Relaxed point defects in Ca6GaCu22 (Fm-3m)

Each is one defect in a periodic cell, named by the atoms that it adds and removes. Nearby atoms may have rearranged, and its site needn't be the most stable one. Unless it was free, the lattice is the bulk crystal's, which may come from another functional.

One interstitial H atom (Ca6Cu22GaH), relaxed in r2SCAN with the lattice free:
30
Lattice="6.0513 0 -6.0513 -6.0513 -6.0513 0 0 6.0513 -6.0513" pbc="T T T"
Cu 2.139 2.137 -9.974
Cu 3.918 3.915 -9.974
Ca 0.003 0 -9.542
Cu 3.918 2.137 -8.195
Cu 2.139 3.915 -8.195
Cu -1.511 -1.513 -7.572
Cu 1.516 -1.513 -7.572
Cu -1.511 1.514 -7.572
Cu 1.516 1.514 -7.572
Ca 0.003 -3.482 -6.059
Ca -3.48 0 -6.059
Ga 0.003 0 -6.059
Ca 3.485 0 -6.059
Cu 3.028 3.026 -6.059
Ca 0.003 3.483 -6.059
Cu -1.511 -1.513 -4.546
Cu 1.516 -1.513 -4.546
Cu -1.511 1.514 -4.546
Cu 1.516 1.514 -4.546
Cu -2.134 -3.915 -3.923
Cu -3.912 -2.136 -3.923
Cu 0.003 -3.025 -3.033
Cu -3.023 0 -3.033
Cu 3.028 0 -3.033
Cu 0.003 3.026 -3.033
Ca 0.003 0 -2.576
Cu -3.912 -3.915 -2.144
Cu -2.134 -2.136 -2.144
Cu -3.023 -3.025 -0.008
H 0.003 0 -0.008
